Relaxed surfaces of CdMgSe2 (Pna21)

Miller indices refer to the conventional cell with roughly a = 7.4 Å, b = 8.5 Å, c = 6.9 Å. A slab's termination, or an adsorbate's site, needn't be the most stable one. Unless it was free, the lattice is the bulk crystal's, which may come from another functional.

A (010) slab (8 Cd, 8 Mg and 16 Se atoms), relaxed in r2SCAN+rVV10:
32
Lattice="6.9289 0 0 0 7.3764 0 0 0 29.3648" pbc="T T F"
Se 6.15 6.867 7.028
Se 2.603 4.128 7.1
Mg 0.255 4.691 7.696
Cd 3.746 6.329 7.739
Cd 6.871 0.629 9.268
Mg 3.398 3.057 9.259
Se 5.99 3.144 9.32
Se 2.613 0.616 9.434
Se 2.609 4.326 11.386
Cd 6.88 4.321 11.533
Mg 3.41 6.766 11.542
Se 5.984 6.82 11.502
Se 2.505 0.58 13.61
Mg 6.868 0.615 13.597
Cd 3.406 3.071 13.569
Se 6.057 3.043 13.684
Se 6.057 6.732 15.681
Se 2.505 4.268 15.755
Mg 6.868 4.303 15.767
Cd 3.406 6.759 15.795
Cd 6.88 0.633 17.832
Mg 3.41 3.078 17.823
Se 5.984 3.132 17.863
Se 2.609 0.638 17.978
Se 2.613 4.305 19.931
Se 5.99 6.832 20.045
Cd 6.871 4.317 20.097
Mg 3.398 6.745 20.106
Cd 3.746 2.641 21.625
Mg 0.255 1.003 21.669
Se 2.603 0.439 22.265
Se 6.15 3.179 22.336

A (110) slab (8 Cd, 8 Mg and 16 Se atoms), relaxed in r2SCAN+rVV10 with the first 12 atoms held:
32
Lattice="6.9289 0 0 0 11.2609 0 0 0 24.5983" pbc="T T F"
Mg 3.461 6.044 10.45
Se 6.026 6.101 10.444
Se 2.561 1.227 11.317
Mg 6.926 1.214 11.373
Cd 3.465 10.057 11.835
Se 6.116 10.078 11.783
Cd 0.001 5.244 12.777
Se 2.652 5.298 12.764
Cd 3.465 2.823 13.225
Se 6.116 2.769 13.239
Se 2.652 9.249 14.219
Cd 0.001 9.27 14.167
Se 2.784 0.623 7.07
Se 6.219 9.057 7.562
Cd 0.398 0.089 7.781
Cd 3.829 9.794 8.105
Se 2.799 4.56 8.494
Mg 3.422 2.16 9.016
Se 6.035 1.992 9.093
Cd 0.386 4.256 9.138
Mg 6.924 8.455 9.929
Se 2.578 8.417 9.972
Se 6.037 6.814 14.698
Mg 3.449 6.851 14.684
Mg 6.882 1.895 15.598
Se 2.578 1.981 15.588
Mg 3.807 11.037 15.556
Se 6.173 10.79 16.166
Mg 0.324 5.548 16.533
Cd 3.844 3.959 16.815
Se 2.67 6.219 17.013
Se 6.25 3.488 17.491

A (100) slab (8 Cd, 8 Mg and 16 Se atoms), relaxed in r2SCAN+rVV10:
32
Lattice="6.9289 0 0 0 8.5085 0 0 0 26.7423" pbc="T T F"
Se 6.216 3.145 6.973
Se 6.125 7.495 7.025
Cd 3.85 3.182 7.833
Mg 3.797 7.443 7.788
Mg 6.846 1.062 8.303
Cd 6.808 5.321 8.304
Se 2.525 1.018 8.451
Se 2.591 5.352 8.544
Se 6.049 1.114 10.794
Se 5.958 5.278 10.872
Cd 3.399 1.056 10.985
Mg 3.392 5.321 10.995
Mg 6.838 3.196 12.07
Cd 6.837 7.453 12.083
Se 2.48 3.234 12.156
Se 2.563 7.399 12.235
Se 6.028 3.145 14.508
Se 5.944 7.488 14.587
Cd 3.372 3.198 14.659
Mg 3.373 7.45 14.673
Mg 6.856 1.067 15.747
Cd 6.863 5.31 15.757
Se 2.494 1.023 15.87
Se 2.585 5.368 15.948
Se 6.056 1.098 18.198
Se 5.989 5.272 18.291
Cd 3.344 1.067 18.438
Mg 3.381 5.316 18.439
Cd 0.386 7.437 18.91
Mg 0.332 3.189 18.954
Se 2.661 3.24 19.717
Se 2.751 7.399 19.769

A (210) slab (16 Cd, 16 Mg and 32 Se atoms), relaxed in r2SCAN+rVV10 with the first 24 atoms held:
64
Lattice="6.9289 0 0 0 18.5471 0 0 0 27.3451" pbc="T T F"
Mg 3.461 18.311 11.419
Se 6.026 18.281 11.469
Cd 0.001 2.208 11.705
Se 2.652 2.172 11.748
Se 6.116 7.027 12.25
Cd 3.465 7.082 12.253
Cd 0.001 9.526 12.553
Se 2.652 9.581 12.557
Cd 3.465 14.4 13.101
Se 6.116 14.435 13.058
Se 2.561 16.874 13.338
Mg 6.926 16.844 13.387
Mg 3.461 3.181 13.958
Se 6.026 3.237 13.97
Se 2.561 5.564 14.221
Mg 6.926 5.62 14.233
Mg 3.461 10.504 14.803
Se 6.026 10.474 14.853
Cd 0.001 12.948 15.089
Se 2.652 12.913 15.132
Cd 3.465 17.823 15.637
Se 6.116 17.767 15.634
Cd 0.001 1.719 15.937
Se 2.652 1.775 15.941
Se 6.138 0.169 7.043
Se 2.653 2.763 7.307
Mg 3.778 0.574 7.681
Mg 0.294 2.23 7.898
Se 6.108 7.426 7.926
Se 2.733 10.133 8.242
Mg 3.743 7.88 8.546
Se 6.222 14.729 8.67
Cd 0.303 9.556 8.799
Cd 6.821 17.234 9.106
Se 2.621 17.402 9.167
Cd 3.826 15.098 9.379
Cd 3.425 3.637 9.646
Se 6.109 3.67 9.668
Mg 6.892 6.109 9.948
Se 2.556 6.135 9.955
Mg 3.45 10.979 10.522
Se 6.034 11.061 10.591
Se 2.552 13.372 10.844
Mg 6.904 13.495 10.777
Se 6.1 6.627 16.426
Cd 3.43 6.508 16.562
Se 2.572 9.044 16.71
Mg 6.919 9.039 16.823
Mg 3.441 13.909 17.399
Se 6.027 13.952 17.361
Se 2.563 16.318 17.607
Mg 6.906 16.35 17.667
Cd 0.361 4.92 17.973
Mg 3.387 2.803 18.242
Se 6.007 2.664 18.257
Cd 3.79 10.455 18.561
Se 2.756 5.223 18.719
Cd 0.327 12.101 18.773
Se 6.197 9.798 19.139
Cd 3.785 17.83 19.382
Se 2.735 12.609 19.468
Mg 0.315 0.909 19.633
Se 6.204 17.221 19.941
Se 2.664 1.406 20.248

A (120) slab (12 Cd, 12 Mg and 24 Se atoms), relaxed in r2SCAN+rVV10:
48
Lattice="6.9289 0 0 0 17.0307 0 0 0 23.0962" pbc="T T F"
Se 2.619 14.909 6.943
Se 2.72 2.197 6.994
Se 2.62 10.58 7.029
Se 2.732 6.39 7.082
Mg 0.301 10.65 7.825
Mg 0.317 14.906 7.814
Cd 0.372 2.142 7.908
Cd 0.362 6.402 7.92
Cd 3.331 0.003 8.291
Mg 3.366 4.269 8.326
Mg 3.357 8.522 8.318
Cd 3.311 12.769 8.28
Se 5.963 8.572 8.523
Se 6.035 12.781 8.47
Se 5.958 4.27 8.624
Se 6.032 16.992 8.579
Se 2.454 4.244 10.779
Se 2.548 8.572 10.808
Se 2.557 12.795 10.883
Se 2.46 16.989 10.854
Mg 6.818 -0.001 11.042
Cd 6.827 12.799 11.033
Mg 6.816 4.254 11.06
Cd 6.823 8.538 11.064
Cd 3.359 6.381 12.032
Mg 3.352 10.665 12.036
Cd 3.362 2.12 12.063
Mg 3.354 14.92 12.054
Se 6.021 2.124 12.214
Se 5.925 14.961 12.242
Se 6.013 6.347 12.288
Se 5.918 10.675 12.317
Se 2.494 10.649 14.472
Se 2.567 14.958 14.517
Se 2.57 2.137 14.626
Se 2.499 6.346 14.573
Cd 6.776 2.15 14.816
Mg 6.821 6.397 14.778
Mg 6.83 10.65 14.77
Cd 6.795 14.916 14.805
Cd 3.826 8.516 15.176
Cd 3.837 12.777 15.189
Mg 3.781 0.013 15.282
Mg 3.766 4.269 15.271
Se 6.196 8.528 16.014
Se 6.085 4.338 16.067
Se 6.184 12.721 16.102
Se 6.083 0.01 16.153

A (320) slab (20 Cd, 20 Mg and 40 Se atoms), relaxed in r2SCAN+rVV10:
80
Lattice="6.9289 0 0 0 29.4823 0 0 0 23.0057" pbc="T T F"
Se 6.123 22.665 7.014
Se 2.569 25.405 7.014
Se 6.037 0.516 7.114
Se 2.572 3.142 7.106
Se 2.67 10.516 7.147
Se 6.136 15.173 7.052
Se 2.672 18.032 7.053
Se 6.04 7.759 7.159
Mg 3.669 0.992 7.718
Mg 0.208 2.667 7.725
Mg 3.682 8.316 7.724
Cd 3.737 15.791 7.69
Cd 0.276 17.41 7.696
Cd 3.711 23.208 7.689
Mg 0.227 24.843 7.664
Cd 0.248 9.974 7.755
Mg 6.818 6.708 9.336
Se 2.484 6.771 9.341
Mg 3.377 11.671 9.293
Se 5.967 11.693 9.34
Se 2.508 14.1 9.292
Mg 6.849 14.113 9.254
Mg 3.38 19.099 9.251
Cd 6.83 21.55 9.277
Cd 3.337 26.422 9.305
Cd 3.341 4.247 9.353
Se 6.031 4.252 9.369
Se 5.964 19.036 9.354
Se 2.581 21.546 9.381
Se 6.023 26.339 9.374
Cd 6.797 28.888 9.358
Se 2.557 28.964 9.424
Cd 3.384 15.388 11.427
Se 6.055 15.379 11.377
Mg 6.84 17.838 11.434
Se 2.494 17.897 11.376
Se 6.055 7.903 11.509
Cd 3.386 7.991 11.511
Cd 6.85 10.449 11.495
Se 2.59 10.537 11.497
Mg 3.374 22.739 11.497
Se 5.957 22.762 11.503
Se 2.493 25.161 11.503
Mg 6.838 25.184 11.509
Se 5.959 0.543 11.629
Mg 3.376 0.602 11.571
Se 2.591 3.061 11.628
Cd 6.849 3.052 11.579
Se 2.566 14.188 13.636
Cd 3.333 19.034 13.648
Se 6.021 18.958 13.582
Se 2.559 21.584 13.631
Se 6.046 26.377 13.625
Se 5.972 4.341 13.713
Se 2.503 6.747 13.666
Mg 6.841 6.769 13.712
Mg 3.354 11.732 13.67
Se 5.948 11.669 13.664
Cd 6.806 14.193 13.653
Cd 6.801 21.5 13.701
Cd 3.366 26.372 13.729
Se 2.5 28.887 13.652
Mg 3.384 4.328 13.752
Mg 6.844 28.824 13.755
Cd 3.741 1.03 15.309
Cd 0.273 2.649 15.316
Cd 3.712 8.466 15.251
Mg 0.218 10.124 15.282
Mg 3.672 15.773 15.281
Mg 0.205 17.448 15.288
Mg 3.692 23.079 15.342
Cd 0.247 24.715 15.317
Se 2.575 10.681 15.846
Se 6.135 7.924 15.859
Se 6.036 15.298 15.899
Se 2.572 17.924 15.891
Se 6.136 0.408 15.953
Se 2.672 3.267 15.954
Se 6.034 22.517 15.992
Se 2.659 25.258 15.992

A (210) slab (32 Cd, 32 Mg and 64 Se atoms), relaxed in r2SCAN+rVV10:
128
Lattice="6.9289 0 0 0 37.0941 0 0 0 28.1905" pbc="T T F"
Se 6.081 0.174 7.018
Se 2.6 2.76 7.317
Mg 3.731 0.575 7.701
Mg 0.241 2.221 7.905
Se 6.057 7.409 7.886
Se 6.077 25.96 7.906
Se 2.682 10.125 8.215
Se 2.687 28.678 8.249
Mg 3.707 7.881 8.556
Mg 3.733 26.441 8.557
Se 6.147 33.26 8.628
Se 6.146 14.747 8.701
Cd 0.264 9.522 8.792
Cd 0.264 28.073 8.811
Se 2.68 17.55 9.036
Cd 6.783 35.758 9.048
Se 2.567 35.966 9.202
Cd 3.743 15.248 9.432
Se 6.148 22.11 9.432
Cd 3.78 33.666 9.423
Cd 3.375 3.661 9.643
Cd 0.281 16.883 9.644
Se 6.057 3.641 9.691
Mg 6.849 6.082 9.894
Mg 6.81 24.528 9.88
Se 2.494 24.697 9.944
Se 2.51 6.15 9.981
Cd 3.779 22.444 10.259
Mg 3.397 11.015 10.475
Mg 3.402 29.556 10.511
Se 5.982 11.01 10.594
Se 5.985 29.594 10.586
Mg 6.865 13.42 10.745
Mg 6.862 32.025 10.718
Se 2.52 13.404 10.855
Se 2.503 31.939 10.891
Mg 3.412 18.336 11.335
Se 5.954 36.795 11.415
Se 5.99 18.293 11.497
Mg 3.38 36.896 11.47
Cd 6.858 20.823 11.572
Se 2.581 2.213 11.759
Cd 6.849 2.171 11.752
Se 2.588 20.733 11.806
Se 6.054 7.031 12.174
Se 6.048 25.543 12.174
Cd 3.396 7.077 12.315
Cd 3.387 25.668 12.281
Se 2.593 9.601 12.501
Se 2.578 28.165 12.546
Cd 6.864 9.528 12.615
Cd 6.843 28.052 12.564
Se 6.061 14.44 12.996
Se 6.035 32.983 12.979
Cd 3.402 14.381 13.166
Cd 3.388 32.932 13.196
Se 2.504 16.884 13.283
Se 2.474 35.42 13.348
Mg 6.858 16.852 13.437
Mg 6.831 35.39 13.368
Se 5.959 21.772 13.91
Mg 3.371 3.188 13.994
Se 5.945 3.24 13.987
Mg 3.395 21.708 14.039
Mg 6.859 5.64 14.152
Se 2.481 24.108 14.203
Mg 6.835 24.16 14.197
Se 2.495 5.576 14.281
Mg 3.393 10.496 14.753
Se 5.939 29.023 14.842
Mg 3.366 29.052 14.822
Se 5.968 10.465 14.907
Cd 6.866 12.967 15.025
Cd 6.853 31.51 14.995
Se 2.597 12.908 15.194
Se 2.57 31.46 15.212
Cd 3.399 17.82 15.576
Se 6.042 36.278 15.645
Cd 3.379 36.39 15.627
Se 6.058 17.747 15.69
Cd 6.851 1.681 15.91
Cd 6.86 20.271 15.876
Se 2.583 1.805 16.016
Se 2.59 20.317 16.016
Se 6.052 6.615 16.384
Se 6.046 25.136 16.431
Cd 3.385 25.177 16.439
Cd 3.393 6.525 16.618
Se 2.525 9.055 16.693
Mg 6.844 27.546 16.721
Se 2.489 27.648 16.776
Mg 6.877 9.012 16.856
Se 5.984 13.945 17.336
Se 5.968 32.503 17.299
Mg 3.401 13.928 17.446
Mg 3.397 32.418 17.473
Se 2.518 16.338 17.597
Se 2.52 34.849 17.605
Mg 6.861 16.333 17.715
Mg 6.866 34.886 17.679
Cd 0.314 4.904 17.932
Se 5.958 2.651 18.246
Se 5.974 21.199 18.209
Mg 3.346 2.82 18.311
Mg 3.385 21.266 18.297
Cd 3.745 10.466 18.546
Se 2.593 23.707 18.499
Cd 6.84 23.688 18.547
Se 2.683 5.238 18.758
Cd 0.278 12.1 18.758
Cd 0.315 30.776 18.768
Se 6.032 28.477 18.988
Cd 3.318 28.684 19.142
Se 6.145 9.798 19.155
Cd 3.728 17.827 19.399
Cd 3.728 36.37 19.38
Se 2.681 12.601 19.49
Mg 0.269 0.907 19.633
Mg 0.242 19.468 19.635
Se 2.683 31.182 19.563
Se 6.151 35.765 19.941
Se 6.146 17.224 19.976
Se 2.612 1.388 20.285
Se 2.592 19.939 20.305
Mg 3.705 25.127 20.286
Mg 0.267 26.773 20.489
Se 6.064 24.588 20.873
Se 2.616 27.174 21.172
